Relaxed structures from a DFT study of CH3N(C)CHC adsorbed on Ni(111)

They can include metastable forms and reference structures, such as a clean host or a free molecule. Learned potentials proposed many of the starting structures, and made any amorphous part.

A slab (C4H4NNi64, net moment 37.5 μB), relaxed in rev-vdW-DF2 with the first 32 atoms held:
73
Lattice="9.8909 0 0 -4.9455 8.5658 0 0 0 25" pbc="T T F"
Ni 0 0 6
Ni 2.473 0 6
Ni 4.946 0 6
Ni 7.418 0 6
Ni -1.236 2.141 6
Ni 1.236 2.141 6
Ni 3.709 2.141 6
Ni 6.182 2.141 6
Ni -2.473 4.283 6
Ni 0 4.283 6
Ni 2.473 4.283 6
Ni 4.946 4.283 6
Ni -3.709 6.424 6
Ni -1.236 6.424 6
Ni 1.236 6.424 6
Ni 3.709 6.424 6
Ni 0 1.428 8.019
Ni 2.473 1.428 8.019
Ni 4.946 1.428 8.019
Ni 7.418 1.428 8.019
Ni -1.236 3.569 8.019
Ni 1.236 3.569 8.019
Ni 3.709 3.569 8.019
Ni 6.182 3.569 8.019
Ni -2.473 5.71 8.019
Ni 0 5.71 8.019
Ni 2.473 5.71 8.019
Ni 4.946 5.71 8.019
Ni -3.709 7.852 8.019
Ni -1.236 7.852 8.019
Ni 1.236 7.852 8.019
Ni 3.709 7.852 8.019
Ni 1.244 0.714 10.047
Ni 3.714 0.711 10.036
Ni 6.189 0.71 10.036
Ni 8.659 0.715 10.048
Ni 0.006 2.833 9.99
Ni 4.952 2.851 10.034
Ni -1.248 5.006 10
Ni 1.259 5.005 10.001
Ni 3.715 4.997 10.024
Ni 6.186 4.997 10.023
Ni 4.951 7.142 10.03
Ni 2.462 2.846 10.052
Ni 7.441 2.849 10.053
Ni -2.457 7.136 10.056
Ni 0.005 7.129 10.059
Ni 2.469 7.136 10.057
Ni 0.008 4.303 11.915
Ni 2.48 0.004 12.041
Ni 4.953 0.038 12.042
Ni 7.427 0.004 12.044
Ni 3.717 2.143 12.037
Ni 6.192 2.144 12.039
Ni 2.528 4.289 12.014
Ni 4.954 4.284 12.029
Ni 7.379 4.293 12.013
Ni -3.704 6.425 12.031
Ni 3.717 6.423 12.032
Ni 4.954 8.533 12.034
Ni 1.246 2.131 12.149
Ni -1.229 2.134 12.15
Ni -1.235 6.446 12.162
Ni 1.251 6.446 12.163
C 0.012 3.014 13.248
C 0.008 5.587 13.299
N 0.012 3.574 14.51
C 0.014 4.949 14.538
H -0.001 1.7 15.408
H 0.022 5.44 15.515
C 0.014 2.75 15.719
H 0.92 2.945 16.31
H -0.878 2.966 16.325

A slab (C4H4NNi64, net moment 37.8 μB), relaxed in rev-vdW-DF2 with the first 32 atoms held:
73
Lattice="9.8909 0 0 -4.9455 8.5658 0 0 0 25" pbc="T T F"
Ni 0 0 6
Ni 2.473 0 6
Ni 4.946 0 6
Ni 7.418 0 6
Ni -1.236 2.141 6
Ni 1.236 2.141 6
Ni 3.709 2.141 6
Ni 6.182 2.141 6
Ni -2.473 4.283 6
Ni 0 4.283 6
Ni 2.473 4.283 6
Ni 4.946 4.283 6
Ni -3.709 6.424 6
Ni -1.236 6.424 6
Ni 1.236 6.424 6
Ni 3.709 6.424 6
Ni 0 1.428 8.019
Ni 2.473 1.428 8.019
Ni 4.946 1.428 8.019
Ni 7.418 1.428 8.019
Ni -1.236 3.569 8.019
Ni 1.236 3.569 8.019
Ni 3.709 3.569 8.019
Ni 6.182 3.569 8.019
Ni -2.473 5.71 8.019
Ni 0 5.71 8.019
Ni 2.473 5.71 8.019
Ni 4.946 5.71 8.019
Ni -3.709 7.852 8.019
Ni -1.236 7.852 8.019
Ni 1.236 7.852 8.019
Ni 3.709 7.852 8.019
Ni 3.715 0.71 10.034
Ni 6.19 0.713 10.033
Ni 8.664 0.703 10.017
Ni 0.008 2.844 10.001
Ni 4.952 2.853 10.033
Ni -1.242 5 10.011
Ni 1.239 4.99 10.027
Ni 3.711 4.99 10.029
Ni 6.188 4.994 10.037
Ni -2.463 7.137 10.047
Ni -0.005 7.127 10.047
Ni 2.474 7.131 10.028
Ni 4.956 7.136 10.029
Ni 1.245 0.719 10.051
Ni 2.464 2.845 10.053
Ni 7.433 2.863 10.056
Ni 2.49 0.002 12.042
Ni 4.961 0.005 12.035
Ni 3.726 2.135 12.038
Ni 6.183 2.131 12.033
Ni 8.665 2.08 12.044
Ni 0.015 4.287 12.037
Ni 2.51 4.289 12.026
Ni 4.944 4.277 12.031
Ni 1.269 6.437 12.025
Ni 3.714 6.419 12.028
Ni 6.165 6.437 12.032
Ni 4.955 8.531 12.029
Ni 2.478 8.557 12.027
Ni 7.377 4.296 12.102
Ni -1.234 6.468 12.148
Ni 1.278 2.112 12.179
C 0.011 2.865 13.255
C -1.196 5.049 13.298
N -0.467 3.194 14.506
C -1.182 4.377 14.514
H 0.307 1.498 15.429
H -1.685 4.677 15.435
H 8.434 1.716 15.648
C -0.485 2.234 15.608
H -0.3 2.756 16.556

A slab (C4H4NNi64, net moment 37.4 μB), relaxed in rev-vdW-DF2 with the first 32 atoms held:
73
Lattice="9.8909 0 0 -4.9455 8.5658 0 0 0 25" pbc="T T F"
Ni 0 0 6
Ni 2.473 0 6
Ni 4.946 0 6
Ni 7.418 0 6
Ni -1.236 2.141 6
Ni 1.236 2.141 6
Ni 3.709 2.141 6
Ni 6.182 2.141 6
Ni -2.473 4.283 6
Ni 0 4.283 6
Ni 2.473 4.283 6
Ni 4.946 4.283 6
Ni -3.709 6.424 6
Ni -1.236 6.424 6
Ni 1.236 6.424 6
Ni 3.709 6.424 6
Ni 0 1.428 8.019
Ni 2.473 1.428 8.019
Ni 4.946 1.428 8.019
Ni 7.418 1.428 8.019
Ni -1.236 3.569 8.019
Ni 1.236 3.569 8.019
Ni 3.709 3.569 8.019
Ni 6.182 3.569 8.019
Ni -2.473 5.71 8.019
Ni 0 5.71 8.019
Ni 2.473 5.71 8.019
Ni 4.946 5.71 8.019
Ni -3.709 7.852 8.019
Ni -1.236 7.852 8.019
Ni 1.236 7.852 8.019
Ni 3.709 7.852 8.019
Ni 1.244 0.708 10.032
Ni 3.721 0.71 10.033
Ni 6.185 0.718 10.049
Ni 8.657 0.71 10.027
Ni 7.423 2.846 10.024
Ni 0.001 2.855 10.03
Ni 2.483 2.852 10.034
Ni 4.959 2.85 10.042
Ni -1.226 4.998 10.027
Ni 1.243 4.995 10.028
Ni 3.723 4.99 10.044
Ni 6.178 4.998 10.016
Ni -2.456 7.134 10.026
Ni 2.473 7.135 10.026
Ni 4.949 7.134 10.027
Ni -0.004 7.13 10.056
Ni 0.003 0.001 12.027
Ni 2.484 0.031 12.033
Ni -1.207 2.122 12.023
Ni 1.241 2.139 12.03
Ni 3.693 2.122 12.038
Ni -2.466 4.276 12.042
Ni 0.033 4.269 12.023
Ni 2.471 4.283 12.03
Ni 1.251 6.418 12.034
Ni 3.719 6.425 12.02
Ni -3.692 6.482 12.049
Ni 0.014 8.556 12.04
Ni 2.487 8.551 12.03
Ni 6.186 2.093 12.145
Ni 4.905 4.263 12.107
Ni -1.2 6.444 12.181
C 6.222 3.503 13.304
C -2.464 5.697 13.265
C 6.248 4.172 14.522
N -2.934 5.356 14.517
H 5.758 3.863 15.448
H -2.127 7.017 15.476
C -2.952 6.311 15.623
H -3.905 6.863 15.636
H -2.817 5.777 16.573

A slab (C4H4NNi64, net moment 36.8 μB), relaxed in rev-vdW-DF2 with the first 32 atoms held:
73
Lattice="9.8909 0 0 -4.9455 8.5658 0 0 0 25" pbc="T T F"
Ni 0 0 6
Ni 2.473 0 6
Ni 4.946 0 6
Ni 7.418 0 6
Ni -1.236 2.141 6
Ni 1.236 2.141 6
Ni 3.709 2.141 6
Ni 6.182 2.141 6
Ni -2.473 4.283 6
Ni 0 4.283 6
Ni 2.473 4.283 6
Ni 4.946 4.283 6
Ni -3.709 6.424 6
Ni -1.236 6.424 6
Ni 1.236 6.424 6
Ni 3.709 6.424 6
Ni 0 1.428 8.019
Ni 2.473 1.428 8.019
Ni 4.946 1.428 8.019
Ni 7.418 1.428 8.019
Ni -1.236 3.569 8.019
Ni 1.236 3.569 8.019
Ni 3.709 3.569 8.019
Ni 6.182 3.569 8.019
Ni -2.473 5.71 8.019
Ni 0 5.71 8.019
Ni 2.473 5.71 8.019
Ni 4.946 5.71 8.019
Ni -3.709 7.852 8.019
Ni -1.236 7.852 8.019
Ni 1.236 7.852 8.019
Ni 3.709 7.852 8.019
Ni 1.258 0.719 9.992
Ni 3.718 0.709 10.026
Ni 6.186 0.715 10.049
Ni 8.64 0.718 10.01
Ni 0.003 2.845 10.029
Ni 2.498 2.849 10.024
Ni -1.238 4.992 10.039
Ni 1.244 4.984 10.025
Ni 3.728 4.976 10.016
Ni -0.005 7.131 10.033
Ni 2.471 7.128 10.024
Ni 4.946 7.136 10.012
Ni 4.985 2.842 10.068
Ni 7.416 2.862 10.05
Ni 6.18 5.021 10.076
Ni -2.494 7.128 10.071
Ni 2.496 0.026 12.024
Ni 0.047 0.088 11.951
Ni 3.748 2.132 12.038
Ni 1.273 2.17 12.01
Ni 4.962 4.235 12.043
Ni -2.491 4.339 12.05
Ni 0.001 4.282 12.031
Ni 2.481 4.261 12.025
Ni -1.276 6.422 12.049
Ni 1.188 6.363 12.019
Ni 3.677 6.359 12.03
Ni -0.038 8.539 12.026
Ni -1.193 2.195 12.084
Ni 2.415 8.428 12.063
Ni 6.263 2.098 12.24
Ni 6.098 6.488 12.311
C 4.66 7.365 13.23
C 7.665 1.274 13.269
C 7.792 0.12 14.084
N 4.098 7.981 14.308
H 2.077 8.433 14.824
H 5.56 7.296 15.627
C 4.715 7.996 15.628
H 0.129 0.444 15.866
H 3.98 7.686 16.386
